Relaxed structures from a DFT study of interstitial H in Si3N4 (P63/m)

They can include metastable forms and reference structures, such as a clean host or a free molecule. Learned potentials proposed many of the starting structures, and made any amorphous part.

A periodic cell (HN96Si72, charge -1), relaxed in r2SCAN:
169
Lattice="0 -13.173 0 11.4081 -6.5865 0 -3.8027 6.5865 11.6245" pbc="T T T"
N 8.619 -15.347 0.714
Si 5.402 -14.704 0.722
Si 10.022 -14.328 0.716
N 5.239 -12.986 0.72
N 1.37 -11.215 0.732
N 8.981 -11.2 0.722
Si -0.205 -10.492 0.727
Si 7.391 -10.498 0.732
N -0.005 -8.775 0.712
N 7.597 -8.783 0.734
Si 1.58 -8.068 0.707
Si 9.187 -8.103 0.731
N 9.026 -6.378 0.728
N 1.37 -6.35 0.706
N 5.179 -4.622 0.729
Si 3.594 -3.921 0.727
N 1.024 -2.186 0.721
N 3.807 -2.205 0.724
Si 2.426 -1.167 0.725
N 4.786 -8.776 0.79
Si 6.183 -7.766 0.753
N 3.816 -11.037 2.108
N 2.404 -8.45 2.141
N 10.395 -17.576 2.18
Si 7.821 -15.843 2.174
N 6.23 -15.157 2.178
N 2.387 -13.408 2.182
N 9.995 -13.38 2.173
Si 5.198 -12.032 2.174
Si 2.224 -11.682 2.177
Si 9.814 -11.654 2.177
N 6.604 -11.014 2.184
N 10.052 -8.541 2.174
N 6.25 -6.776 2.177
Si 1.37 -5.427 2.176
Si 8.996 -5.426 2.178
Si 6.028 -5.067 2.178
N -0.007 -4.384 2.173
N 2.785 -4.42 2.179
N 7.616 -4.384 2.18
Si 0.215 -2.675 2.178
Si 3.933 -9.289 2.345
N 8.622 -15.338 3.629
Si 5.397 -14.702 3.633
Si 10.032 -14.329 3.63
N 5.228 -12.982 3.635
N 1.375 -11.243 3.636
N 8.988 -11.205 3.632
Si -0.194 -10.503 3.634
Si 7.402 -10.492 3.634
H 3.121 -9.744 3.634
N 0 -8.786 3.632
N 7.666 -8.781 3.634
N 4.962 -8.729 3.634
Si 1.59 -8.087 3.633
Si 9.236 -8.097 3.635
Si 6.309 -7.717 3.634
N 1.372 -6.361 3.634
N 9.035 -6.373 3.633
N 5.186 -4.621 3.633
Si 3.597 -3.927 3.634
N 1.021 -2.191 3.639
N 3.806 -2.21 3.634
Si 2.422 -1.174 3.638
Si 3.933 -9.29 4.923
Si 5.198 -12.032 5.096
Si 2.224 -11.683 5.095
N 6.604 -11.014 5.083
N 2.405 -8.45 5.125
N -1.412 -6.792 5.086
N 6.249 -6.775 5.091
Si 1.37 -5.427 5.092
Si 8.996 -5.426 5.086
Si -1.594 -5.066 5.088
Si 6.027 -5.066 5.087
N -0.007 -4.384 5.096
N 2.785 -4.42 5.088
N 7.616 -4.383 5.083
Si 0.215 -2.675 5.101
Si 7.82 -2.67 5.083
N -1.356 -1.954 5.097
N 6.229 -1.984 5.088
N 2.386 -0.236 5.094
N -1.013 2.184 5.088
N 3.815 -11.037 5.162
N 8.619 -15.344 6.541
N 1.371 -11.217 6.542
N 8.98 -11.199 6.543
Si -0.202 -10.492 6.54
Si 7.39 -10.497 6.536
N 4.787 -8.778 6.478
N 7.597 -8.782 6.535
Si 9.188 -8.103 6.539
Si 6.182 -7.766 6.515
Si -1.383 -7.739 6.542
N 9.025 -6.377 6.537
N 5.179 -4.621 6.535
Si 3.593 -3.921 6.541
N 3.806 -2.206 6.545
Si 5.399 -1.532 6.544
N 5.239 -12.986 6.55
N -0.003 -8.775 6.552
Si 1.582 -8.068 6.559
N 1.371 -6.35 6.561
N 1.022 -2.187 6.559
Si 2.423 -1.169 6.553
Si 4.011 -9.259 7.941
Si 5.182 -12.019 7.991
N 3.8 -10.982 8.004
N 6.586 -10.999 7.992
N 2.422 -8.55 7.996
N -1.416 -6.788 7.996
N 6.18 -6.804 7.977
Si 1.368 -5.416 8.008
Si -1.598 -5.062 7.998
Si 6.011 -5.08 7.986
N -0.012 -4.38 8.011
N 2.781 -4.41 7.996
N 7.603 -4.396 7.986
Si 0.203 -2.668 8.016
Si 7.814 -2.68 7.993
N -1.381 -1.963 7.992
N 6.228 -1.985 8
N 2.395 -0.214 8.003
Si -2.419 1.157 7.986
Si 2.214 1.514 7.995
N -1.02 2.182 7.992
Si 7.39 -10.495 9.445
N -0.001 -8.781 9.448
N 4.814 -8.772 9.423
N 7.6 -8.779 9.439
Si 1.594 -8.104 9.446
Si -1.382 -7.741 9.446
Si 6.211 -7.747 9.43
N 5.174 -4.619 9.438
Si 3.59 -3.913 9.449
Si -2.216 -1.515 9.444
Si 5.39 -1.521 9.448
N -2.4 0.212 9.439
N 5.215 0.203 9.447
N 1.372 1.961 9.449
Si -0.207 2.675 9.445
N -2.787 4.413 9.444
N 1.404 -6.379 9.452
N -2.435 -4.618 9.451
N 1.009 -2.176 9.471
N 3.799 -2.197 9.451
Si 2.412 -1.161 9.462
Si 5.187 -12.02 10.899
N 3.801 -10.987 10.9
N 6.584 -10.992 10.899
Si 4.013 -9.27 10.879
N 2.427 -8.571 10.892
N -1.408 -6.795 10.901
N 6.185 -6.792 10.886
Si 1.377 -5.431 10.906
Si -1.591 -5.066 10.904
Si 6.007 -5.067 10.892
N -0.003 -4.391 10.894
N 2.784 -4.413 10.901
N 7.594 -4.38 10.881
Si 7.808 -2.669 10.896
N -1.384 -1.961 10.893
N 6.225 -1.966 10.902
N 2.382 -0.219 10.915
Si -2.433 1.172 10.885
Si 2.21 1.505 10.903
N -1.02 2.177 10.895
Si 0.206 -2.668 10.951
